Relaxed surfaces of AlF3 (P4/nmm)

Miller indices refer to the conventional cell with roughly a = 10.2 Å, c = 7.2 Å. A slab's termination, or an adsorbate's site, needn't be the most stable one. Unless it was free, the lattice is the bulk crystal's, which may come from another functional.

A (101) slab (32 Al and 96 F atoms), relaxed in r2SCAN with the first 60 atoms held:
128
Lattice="10.1996 0 0 0 12.4781 0 0 0 25.6715" pbc="T T F"
F 2.55 11.385 9.97
F 0.526 5.837 10.136
F 4.574 5.837 10.136
F 2.55 1.399 10.434
Al 0.881 7.586 10.359
Al 4.218 7.586 10.359
F 1.292 9.324 10.642
F 3.808 9.324 10.642
F 5.879 7.928 10.845
F 9.42 7.928 10.845
Al 7.65 7.933 10.852
F 1.236 3.507 11.144
F 3.864 3.507 11.144
F 5.626 0.319 11.159
F 9.674 0.319 11.159
F 6.349 4.386 11.158
F 8.95 4.386 11.158
Al 2.55 10.37 11.414
Al 2.55 2.432 11.9
F 7.65 6.481 11.865
F 1.292 7.268 12.091
F 3.808 7.268 12.091
F 1.249 11.346 12.181
F 3.851 11.346 12.181
Al 7.65 4.781 12.336
F 7.65 8.968 12.32
F 1.236 1.359 12.658
F 3.864 1.359 12.658
F 7.65 3.071 12.805
Al 0 12.451 12.836
Al 5.1 12.451 12.836
F 2.55 9.353 12.866
F 6.336 11.064 13.014
F 8.963 11.064 13.014
Al 2.55 7.642 13.336
F 2.55 3.456 13.352
F 6.349 1.077 13.49
F 8.95 1.077 13.49
F 6.392 5.155 13.58
F 8.907 5.155 13.58
F 2.55 5.942 13.806
Al 7.65 9.991 13.772
Al 7.65 2.053 14.258
F 1.249 8.037 14.513
F 3.851 8.037 14.513
F 6.336 8.916 14.528
F 8.963 8.916 14.528
F 0.526 12.104 14.513
F 4.574 12.104 14.513
F 0.779 4.495 14.826
Al 2.55 4.49 14.819
F 4.321 4.495 14.826
F 6.392 3.099 15.029
F 8.907 3.099 15.029
F 7.65 11.024 15.238
Al 5.981 4.838 15.313
Al 9.318 4.838 15.313
F 5.626 6.586 15.536
F 9.674 6.586 15.536
F 7.65 1.039 15.701
F 4.857 8.772 5.888
F 2.606 4.101 6.118
F 8.113 5.243 6.485
F 6.651 7.043 7.237
Al 5.739 8.476 7.209
F 6.976 9.747 7.348
F 2.593 11.777 7.422
Al 2.541 3.5 7.619
F 6.345 1.094 7.765
F 2.473 1.829 7.835
F 8.539 12.116 7.874
Al 7.651 5.613 8.019
F 1.212 4.013 8.562
F 3.868 3.976 8.595
F 6.266 4.711 8.619
F 4.801 8.154 8.626
F 8.951 4.64 8.742
F 0.421 7.889 8.733
Al 7.787 10.704 8.663
Al 2.538 0.227 8.803
F 0.715 0.298 8.842
F 4.274 0.431 9.004
F 6.323 11.408 9.21
Al 5.952 0.761 9.366
F 7.707 6.739 9.396
Al 9.314 0.504 9.464
F 9.708 2.354 9.535
F 7.564 9.206 9.6
F 5.631 2.483 9.757
F 2.603 7.242 9.828
F 9.048 11.076 9.792
F 7.68 0.948 9.901
Al 10.198 4.11 9.934
Al 5.089 4.127 9.953
Al 5.099 8.313 15.738
Al 10.189 8.296 15.718
F 7.703 5.181 15.843
F 2.58 11.475 15.771
F 3.948 1.347 15.879
F 0.532 9.941 15.914
F 2.464 3.217 16.072
F 4.608 10.069 16.136
Al 4.215 11.919 16.208
F 2.607 5.684 16.276
Al 0.852 11.663 16.305
F 1.223 1.015 16.461
F 9.373 11.993 16.668
F 5.815 12.125 16.83
F 5.521 4.535 16.938
F 3.851 7.783 16.93
Al 7.638 12.196 16.869
Al 2.687 1.72 17.009
F 9.901 4.27 17.046
F 1.166 7.713 17.052
F 6.311 8.41 17.109
F 8.968 8.448 17.076
Al 2.551 6.81 17.653
F 3.44 0.308 17.797
F 7.573 10.595 17.837
F 1.246 11.329 17.906
Al 7.641 8.923 18.053
F 7.693 0.646 18.249
F 1.877 2.677 18.324
F 1.551 5.38 18.435
Al 0.64 3.947 18.463
F 3.013 7.18 19.187
F 7.706 8.323 19.553
F 9.957 3.652 19.783

A (101) slab (32 Al and 96 F atoms), relaxed in r2SCAN with the first 91 atoms held:
128
Lattice="10.1996 0 0 0 12.4781 0 0 0 25.6715" pbc="T T F"
F 4.857 8.772 4.638
F 2.606 4.101 4.868
F 8.113 5.243 5.235
F 6.651 7.043 5.987
Al 5.739 8.476 5.959
F 6.976 9.747 6.098
F 2.593 11.777 6.172
Al 2.541 3.5 6.369
F 6.345 1.094 6.515
F 2.473 1.829 6.585
F 8.539 12.116 6.624
Al 7.651 5.613 6.769
F 1.212 4.013 7.312
F 3.868 3.976 7.345
F 6.266 4.711 7.369
F 4.801 8.154 7.376
Al 7.787 10.704 7.413
F 8.951 4.64 7.492
F 0.421 7.889 7.483
Al 2.538 0.227 7.553
F 0.715 0.298 7.592
F 4.274 0.431 7.754
F 6.323 11.408 7.96
Al 5.952 0.761 8.116
F 7.707 6.739 8.146
Al 9.314 0.504 8.214
F 9.708 2.354 8.285
F 7.564 9.206 8.35
F 5.631 2.483 8.507
F 9.048 11.076 8.542
F 2.603 7.242 8.578
F 7.68 0.948 8.651
Al 5.089 4.127 8.703
Al 10.198 4.11 8.684
F 2.55 11.385 8.72
F 0.526 5.837 8.886
F 4.574 5.837 8.886
Al 0.881 7.586 9.109
Al 4.218 7.586 9.109
F 2.55 1.399 9.184
F 1.292 9.324 9.392
F 3.808 9.324 9.392
F 5.879 7.928 9.595
Al 7.65 7.933 9.602
F 9.42 7.928 9.595
F 5.626 0.319 9.909
F 9.674 0.319 9.909
F 1.236 3.507 9.894
F 3.864 3.507 9.894
F 6.349 4.386 9.908
F 8.95 4.386 9.908
Al 2.55 10.37 10.164
Al 2.55 2.432 10.65
F 7.65 6.481 10.615
F 1.292 7.268 10.841
F 3.808 7.268 10.841
F 1.249 11.346 10.931
F 3.851 11.346 10.931
Al 7.65 4.781 11.086
F 7.65 8.968 11.07
F 1.236 1.359 11.408
F 3.864 1.359 11.408
F 7.65 3.071 11.555
F 2.55 9.353 11.616
Al 0 12.451 11.586
Al 5.1 12.451 11.586
F 6.336 11.064 11.764
F 8.963 11.064 11.764
F 2.55 3.456 12.102
Al 2.55 7.642 12.086
F 6.349 1.077 12.24
F 8.95 1.077 12.24
F 6.392 5.155 12.33
F 8.907 5.155 12.33
Al 7.65 9.991 12.522
F 2.55 5.942 12.556
Al 7.65 2.053 13.008
F 1.249 8.037 13.263
F 3.851 8.037 13.263
F 6.336 8.916 13.278
F 8.963 8.916 13.278
F 0.526 12.104 13.263
F 4.574 12.104 13.263
F 0.779 4.495 13.576
Al 2.55 4.49 13.569
F 4.321 4.495 13.576
F 6.392 3.099 13.779
F 8.907 3.099 13.779
F 7.65 11.024 13.988
Al 5.981 4.838 14.063
Al 9.318 4.838 14.063
F 5.691 6.671 14.173
F 7.593 1.03 14.421
F 9.734 6.561 14.356
Al 5.104 8.33 14.479
Al 10.197 8.298 14.477
F 2.573 11.481 14.528
F 3.952 1.346 14.639
F 7.705 5.184 14.592
F 0.518 9.951 14.667
F 2.474 3.22 14.825
F 4.594 10.071 14.882
F 2.601 5.687 15.021
Al 4.209 11.921 14.958
Al 0.842 11.674 15.054
F 1.222 1.027 15.204
F 9.366 12.033 15.397
F 5.805 12.109 15.594
Al 7.629 12.201 15.608
F 5.508 4.628 15.689
F 3.882 7.758 15.676
Al 2.684 1.722 15.764
F 9.896 4.243 15.798
F 1.198 7.751 15.813
F 8.972 8.444 15.828
F 6.311 8.433 15.865
Al 2.564 6.812 16.399
F 3.429 0.31 16.554
F 7.6 10.607 16.587
F 1.221 11.348 16.659
Al 7.647 8.933 16.803
F 7.681 0.672 16.975
F 1.876 2.681 17.078
Al 0.638 3.952 17.216
F 1.538 5.393 17.174
F 3.037 7.162 17.934
F 7.716 8.339 18.306
F 9.966 3.665 18.546

A (101) slab with CO added as an adsorbate (32 Al, 1 C, 96 F and 1 O atoms), relaxed in r2SCAN with the first 91 atoms held:
130
Lattice="10.1996 0 0 0 12.4781 0 0 0 25.6715" pbc="T T F"
F 4.857 8.772 4.638
F 2.606 4.101 4.868
F 8.113 5.243 5.235
F 6.651 7.043 5.987
Al 5.739 8.476 5.959
F 6.976 9.747 6.098
F 2.593 11.777 6.172
Al 2.541 3.5 6.369
F 6.345 1.094 6.515
F 2.473 1.829 6.585
F 8.539 12.116 6.624
Al 7.651 5.613 6.769
F 1.212 4.013 7.312
F 3.868 3.976 7.345
F 6.266 4.711 7.369
F 4.801 8.154 7.376
Al 7.787 10.704 7.413
F 8.951 4.64 7.492
F 0.421 7.889 7.483
Al 2.538 0.227 7.553
F 0.715 0.298 7.592
F 4.274 0.431 7.754
F 6.323 11.408 7.96
Al 5.952 0.761 8.116
F 7.707 6.739 8.146
Al 9.314 0.504 8.214
F 9.708 2.354 8.285
F 7.564 9.206 8.35
F 5.631 2.483 8.507
F 9.048 11.076 8.542
F 2.603 7.242 8.578
F 7.68 0.948 8.651
Al 5.089 4.127 8.703
Al 10.198 4.11 8.684
F 2.55 11.385 8.72
F 0.526 5.837 8.886
F 4.574 5.837 8.886
Al 0.881 7.586 9.109
Al 4.218 7.586 9.109
F 2.55 1.399 9.184
F 1.292 9.324 9.392
F 3.808 9.324 9.392
F 5.879 7.928 9.595
Al 7.65 7.933 9.602
F 9.42 7.928 9.595
F 5.626 0.319 9.909
F 9.674 0.319 9.909
F 1.236 3.507 9.894
F 3.864 3.507 9.894
F 6.349 4.386 9.908
F 8.95 4.386 9.908
Al 2.55 10.37 10.164
Al 2.55 2.432 10.65
F 7.65 6.481 10.615
F 1.292 7.268 10.841
F 3.808 7.268 10.841
F 1.249 11.346 10.931
F 3.851 11.346 10.931
Al 7.65 4.781 11.086
F 7.65 8.968 11.07
F 1.236 1.359 11.408
F 3.864 1.359 11.408
F 7.65 3.071 11.555
F 2.55 9.353 11.616
Al 0 12.451 11.586
Al 5.1 12.451 11.586
F 6.336 11.064 11.764
F 8.963 11.064 11.764
F 2.55 3.456 12.102
Al 2.55 7.642 12.086
F 6.349 1.077 12.24
F 8.95 1.077 12.24
F 6.392 5.155 12.33
F 8.907 5.155 12.33
Al 7.65 9.991 12.522
F 2.55 5.942 12.556
Al 7.65 2.053 13.008
F 1.249 8.037 13.263
F 3.851 8.037 13.263
F 6.336 8.916 13.278
F 8.963 8.916 13.278
F 0.526 12.104 13.263
F 4.574 12.104 13.263
F 0.779 4.495 13.576
Al 2.55 4.49 13.569
F 4.321 4.495 13.576
F 6.392 3.099 13.779
F 8.907 3.099 13.779
F 7.65 11.024 13.988
Al 5.981 4.838 14.063
Al 9.318 4.838 14.063
F 5.691 6.65 14.124
F 9.755 6.574 14.319
F 7.644 1.023 14.423
F 2.563 11.331 14.439
F 7.687 5.229 14.525
Al 5.123 8.261 14.459
Al 10.198 8.302 14.472
F 0.475 9.962 14.722
F 2.599 3.148 14.787
F 4.621 9.958 14.803
Al 4.211 11.712 14.938
Al 0.886 11.691 15.031
F 2.558 5.624 15.077
F 3.759 0.95 15.178
F 1.232 1.012 15.256
F 5.849 12.014 15.49
F 9.408 11.992 15.464
Al 7.65 12.165 15.585
F 5.528 4.663 15.692
F 3.888 7.703 15.656
F 9.641 4.465 15.813
F 1.237 7.813 15.787
F 8.977 8.386 15.837
F 6.314 8.374 15.862
Al 2.508 1.899 16.031
Al 2.542 6.81 16.403
F 7.613 10.551 16.574
F 1.425 11.411 16.631
Al 7.648 8.88 16.8
F 1.253 2.962 16.902
F 7.646 0.606 16.973
C 3.795 11.326 17.057
F 1.285 5.639 17.194
Al 0.263 4.283 17.307
F 3.195 1.581 17.497
F 3.102 7.106 17.921
O 3.806 11.059 18.143
F 7.711 8.302 18.31
F 9.56 4.188 18.642

A (101) slab with CO added as an adsorbate (32 Al, 1 C, 96 F and 1 O atoms), relaxed in r2SCAN with the first 91 atoms held:
130
Lattice="10.1996 0 0 0 12.4781 0 0 0 25.6715" pbc="T T F"
F 4.857 8.772 4.638
F 2.606 4.101 4.868
F 8.113 5.243 5.235
F 6.651 7.043 5.987
Al 5.739 8.476 5.959
F 6.976 9.747 6.098
F 2.593 11.777 6.172
Al 2.541 3.5 6.369
F 6.345 1.094 6.515
F 2.473 1.829 6.585
F 8.539 12.116 6.624
Al 7.651 5.613 6.769
F 1.212 4.013 7.312
F 3.868 3.976 7.345
F 6.266 4.711 7.369
F 4.801 8.154 7.376
Al 7.787 10.704 7.413
F 8.951 4.64 7.492
F 0.421 7.889 7.483
Al 2.538 0.227 7.553
F 0.715 0.298 7.592
F 4.274 0.431 7.754
F 6.323 11.408 7.96
Al 5.952 0.761 8.116
F 7.707 6.739 8.146
Al 9.314 0.504 8.214
F 9.708 2.354 8.285
F 7.564 9.206 8.35
F 5.631 2.483 8.507
F 9.048 11.076 8.542
F 2.603 7.242 8.578
F 7.68 0.948 8.651
Al 5.089 4.127 8.703
Al 10.198 4.11 8.684
F 2.55 11.385 8.72
F 0.526 5.837 8.886
F 4.574 5.837 8.886
Al 0.881 7.586 9.109
Al 4.218 7.586 9.109
F 2.55 1.399 9.184
F 1.292 9.324 9.392
F 3.808 9.324 9.392
F 5.879 7.928 9.595
Al 7.65 7.933 9.602
F 9.42 7.928 9.595
F 5.626 0.319 9.909
F 9.674 0.319 9.909
F 1.236 3.507 9.894
F 3.864 3.507 9.894
F 6.349 4.386 9.908
F 8.95 4.386 9.908
Al 2.55 10.37 10.164
Al 2.55 2.432 10.65
F 7.65 6.481 10.615
F 1.292 7.268 10.841
F 3.808 7.268 10.841
F 1.249 11.346 10.931
F 3.851 11.346 10.931
Al 7.65 4.781 11.086
F 7.65 8.968 11.07
F 1.236 1.359 11.408
F 3.864 1.359 11.408
F 7.65 3.071 11.555
F 2.55 9.353 11.616
Al 0 12.451 11.586
Al 5.1 12.451 11.586
F 6.336 11.064 11.764
F 8.963 11.064 11.764
F 2.55 3.456 12.102
Al 2.55 7.642 12.086
F 6.349 1.077 12.24
F 8.95 1.077 12.24
F 6.392 5.155 12.33
F 8.907 5.155 12.33
Al 7.65 9.991 12.522
F 2.55 5.942 12.556
Al 7.65 2.053 13.008
F 1.249 8.037 13.263
F 3.851 8.037 13.263
F 6.336 8.916 13.278
F 8.963 8.916 13.278
F 0.526 12.104 13.263
F 4.574 12.104 13.263
F 0.779 4.495 13.576
Al 2.55 4.49 13.569
F 4.321 4.495 13.576
F 6.392 3.099 13.779
F 8.907 3.099 13.779
F 7.65 11.024 13.988
Al 5.981 4.838 14.063
Al 9.318 4.838 14.063
F 5.668 6.663 14.212
F 7.576 1.037 14.42
F 9.748 6.562 14.365
Al 0.002 8.312 14.479
Al 5.097 8.342 14.483
F 2.57 11.42 14.516
F 3.964 1.321 14.646
F 7.695 5.198 14.58
F 0.482 9.973 14.676
F 2.497 3.244 14.853
F 4.603 10.068 14.872
F 2.621 5.697 15.014
Al 4.193 11.916 14.954
Al 0.867 11.705 15.067
F 1.358 1.019 15.253
F 9.382 12.11 15.393
F 5.814 12.084 15.577
Al 7.635 12.206 15.597
F 5.508 4.578 15.696
F 3.859 7.801 15.685
F 9.804 4.249 15.785
F 1.216 7.783 15.824
F 8.973 8.425 15.834
Al 2.805 1.792 15.869
F 6.312 8.452 15.868
Al 2.562 6.804 16.386
F 3.457 0.201 16.543
F 7.649 10.62 16.585
F 1.193 11.322 16.674
Al 7.655 8.945 16.798
F 7.633 0.688 16.967
C 4.413 2.628 17.093
F 1.685 2.704 17.095
F 1.411 5.45 17.118
Al 0.521 4.001 17.222
O 5.207 2.82 17.853
F 3.169 6.937 17.91
F 7.705 8.358 18.305
F 9.831 3.83 18.563

A (101) slab with CO added as an adsorbate (32 Al, 1 C, 96 F and 1 O atoms), relaxed in r2SCAN with the first 91 atoms held:
130
Lattice="10.1996 0 0 0 12.4781 0 0 0 25.6715" pbc="T T F"
F 4.857 8.772 4.638
F 2.606 4.101 4.868
F 8.113 5.243 5.235
F 6.651 7.043 5.987
Al 5.739 8.476 5.959
F 6.976 9.747 6.098
F 2.593 11.777 6.172
Al 2.541 3.5 6.369
F 6.345 1.094 6.515
F 2.473 1.829 6.585
F 8.539 12.116 6.624
Al 7.651 5.613 6.769
F 1.212 4.013 7.312
F 3.868 3.976 7.345
F 6.266 4.711 7.369
F 4.801 8.154 7.376
Al 7.787 10.704 7.413
F 8.951 4.64 7.492
F 0.421 7.889 7.483
Al 2.538 0.227 7.553
F 0.715 0.298 7.592
F 4.274 0.431 7.754
F 6.323 11.408 7.96
Al 5.952 0.761 8.116
F 7.707 6.739 8.146
Al 9.314 0.504 8.214
F 9.708 2.354 8.285
F 7.564 9.206 8.35
F 5.631 2.483 8.507
F 9.048 11.076 8.542
F 2.603 7.242 8.578
F 7.68 0.948 8.651
Al 5.089 4.127 8.703
Al 10.198 4.11 8.684
F 2.55 11.385 8.72
F 0.526 5.837 8.886
F 4.574 5.837 8.886
Al 0.881 7.586 9.109
Al 4.218 7.586 9.109
F 2.55 1.399 9.184
F 1.292 9.324 9.392
F 3.808 9.324 9.392
F 5.879 7.928 9.595
Al 7.65 7.933 9.602
F 9.42 7.928 9.595
F 5.626 0.319 9.909
F 9.674 0.319 9.909
F 1.236 3.507 9.894
F 3.864 3.507 9.894
F 6.349 4.386 9.908
F 8.95 4.386 9.908
Al 2.55 10.37 10.164
Al 2.55 2.432 10.65
F 7.65 6.481 10.615
F 1.292 7.268 10.841
F 3.808 7.268 10.841
F 1.249 11.346 10.931
F 3.851 11.346 10.931
Al 7.65 4.781 11.086
F 7.65 8.968 11.07
F 1.236 1.359 11.408
F 3.864 1.359 11.408
F 7.65 3.071 11.555
F 2.55 9.353 11.616
Al 0 12.451 11.586
Al 5.1 12.451 11.586
F 6.336 11.064 11.764
F 8.963 11.064 11.764
F 2.55 3.456 12.102
Al 2.55 7.642 12.086
F 6.349 1.077 12.24
F 8.95 1.077 12.24
F 6.392 5.155 12.33
F 8.907 5.155 12.33
Al 7.65 9.991 12.522
F 2.55 5.942 12.556
Al 7.65 2.053 13.008
F 1.249 8.037 13.263
F 3.851 8.037 13.263
F 6.336 8.916 13.278
F 8.963 8.916 13.278
F 0.526 12.104 13.263
F 4.574 12.104 13.263
F 0.779 4.495 13.576
Al 2.55 4.49 13.569
F 4.321 4.495 13.576
F 6.392 3.099 13.779
F 8.907 3.099 13.779
F 7.65 11.024 13.988
Al 5.981 4.838 14.063
Al 9.318 4.838 14.063
F 5.677 6.666 14.189
F 7.575 1.036 14.419
F 9.738 6.563 14.354
Al 5.1 8.336 14.48
Al 10.197 8.306 14.477
F 2.563 11.415 14.506
F 7.697 5.192 14.579
F 3.949 1.321 14.652
F 0.481 9.965 14.677
F 2.499 3.246 14.872
F 4.594 10.059 14.875
F 2.62 5.708 15.002
Al 4.184 11.909 14.953
Al 0.855 11.694 15.058
F 1.325 1.012 15.216
F 9.372 12.099 15.393
F 5.804 12.08 15.574
Al 7.625 12.203 15.596
F 5.529 4.637 15.704
F 3.879 7.772 15.69
F 9.824 4.265 15.791
F 1.201 7.761 15.819
F 8.972 8.425 15.836
Al 2.763 1.756 15.858
F 6.317 8.445 15.861
Al 2.56 6.806 16.389
F 3.427 0.191 16.53
F 7.64 10.619 16.587
F 1.186 11.329 16.668
Al 7.653 8.943 16.799
F 7.62 0.691 16.962
O 4.248 2.606 17.001
F 1.672 2.639 17.087
F 1.512 5.371 17.126
Al 0.545 3.973 17.219
C 5.192 2.989 17.516
F 3.068 7.066 17.932
F 7.694 8.356 18.307
F 9.852 3.818 18.559

A (101) slab (32 Al and 96 F atoms), relaxed in r2SCAN with the first 91 atoms held:
128
Lattice="10.1996 0 0 0 12.4781 0 0 0 25.6715" pbc="T T F"
F 4.857 8.772 4.638
F 2.606 4.101 4.868
F 8.113 5.243 5.235
F 6.651 7.043 5.987
Al 5.739 8.476 5.959
F 6.976 9.747 6.098
F 2.593 11.777 6.172
Al 2.541 3.5 6.369
F 6.345 1.094 6.515
F 2.473 1.829 6.585
F 8.539 12.116 6.624
Al 7.651 5.613 6.769
F 1.212 4.013 7.312
F 3.868 3.976 7.345
F 6.266 4.711 7.369
F 4.801 8.154 7.376
Al 7.787 10.704 7.413
F 8.951 4.64 7.492
F 0.421 7.889 7.483
Al 2.538 0.227 7.553
F 0.715 0.298 7.592
F 4.274 0.431 7.754
F 6.323 11.408 7.96
Al 5.952 0.761 8.116
F 7.707 6.739 8.146
Al 9.314 0.504 8.214
F 9.708 2.354 8.285
F 7.564 9.206 8.35
F 5.631 2.483 8.507
F 9.048 11.076 8.542
F 2.603 7.242 8.578
F 7.68 0.948 8.651
Al 5.089 4.127 8.703
Al 10.198 4.11 8.684
F 2.55 11.385 8.72
F 0.526 5.837 8.886
F 4.574 5.837 8.886
Al 0.881 7.586 9.109
Al 4.218 7.586 9.109
F 2.55 1.399 9.184
F 1.292 9.324 9.392
F 3.808 9.324 9.392
F 5.879 7.928 9.595
Al 7.65 7.933 9.602
F 9.42 7.928 9.595
F 5.626 0.319 9.909
F 9.674 0.319 9.909
F 1.236 3.507 9.894
F 3.864 3.507 9.894
F 6.349 4.386 9.908
F 8.95 4.386 9.908
Al 2.55 10.37 10.164
Al 2.55 2.432 10.65
F 7.65 6.481 10.615
F 1.292 7.268 10.841
F 3.808 7.268 10.841
F 1.249 11.346 10.931
F 3.851 11.346 10.931
Al 7.65 4.781 11.086
F 7.65 8.968 11.07
F 1.236 1.359 11.408
F 3.864 1.359 11.408
F 7.65 3.071 11.555
F 2.55 9.353 11.616
Al 0 12.451 11.586
Al 5.1 12.451 11.586
F 6.336 11.064 11.764
F 8.963 11.064 11.764
F 2.55 3.456 12.102
Al 2.55 7.642 12.086
F 6.349 1.077 12.24
F 8.95 1.077 12.24
F 6.392 5.155 12.33
F 8.907 5.155 12.33
Al 7.65 9.991 12.522
F 2.55 5.942 12.556
Al 7.65 2.053 13.008
F 1.249 8.037 13.263
F 3.851 8.037 13.263
F 6.336 8.916 13.278
F 8.963 8.916 13.278
F 0.526 12.104 13.263
F 4.574 12.104 13.263
F 0.779 4.495 13.576
Al 2.55 4.49 13.569
F 4.321 4.495 13.576
F 6.392 3.099 13.779
F 8.907 3.099 13.779
F 7.65 11.024 13.988
Al 5.981 4.838 14.063
Al 9.318 4.838 14.063
F 5.717 6.649 14.087
F 9.733 6.581 14.275
F 7.6 1.001 14.418
F 2.576 11.259 14.385
F 7.687 5.215 14.525
Al 5.123 8.224 14.473
Al 0 8.289 14.482
F 2.604 3.093 14.735
F 0.478 9.949 14.786
F 4.56 9.904 14.897
Al 4.213 11.638 14.87
Al 0.908 11.699 15.032
F 1.293 1.012 15.128
F 2.559 5.591 15.056
F 5.807 11.899 15.529
F 9.423 12.014 15.469
F 3.7 0.688 15.557
Al 7.645 12.139 15.586
F 5.529 4.702 15.69
F 3.915 7.601 15.661
F 9.662 4.533 15.819
F 1.221 7.717 15.788
F 8.975 8.35 15.844
F 6.323 8.364 15.856
Al 2.469 1.926 16.051
Al 2.548 6.742 16.422
F 7.66 10.528 16.563
F 1.548 11.527 16.6
F 0.97 2.719 16.837
Al 7.653 8.859 16.81
F 7.607 0.59 16.96
F 1.448 5.416 17.207
Al 0.26 4.194 17.307
F 3.337 2.386 17.367
F 2.999 7.185 17.938
F 7.703 8.287 18.32
F 9.554 4.217 18.642
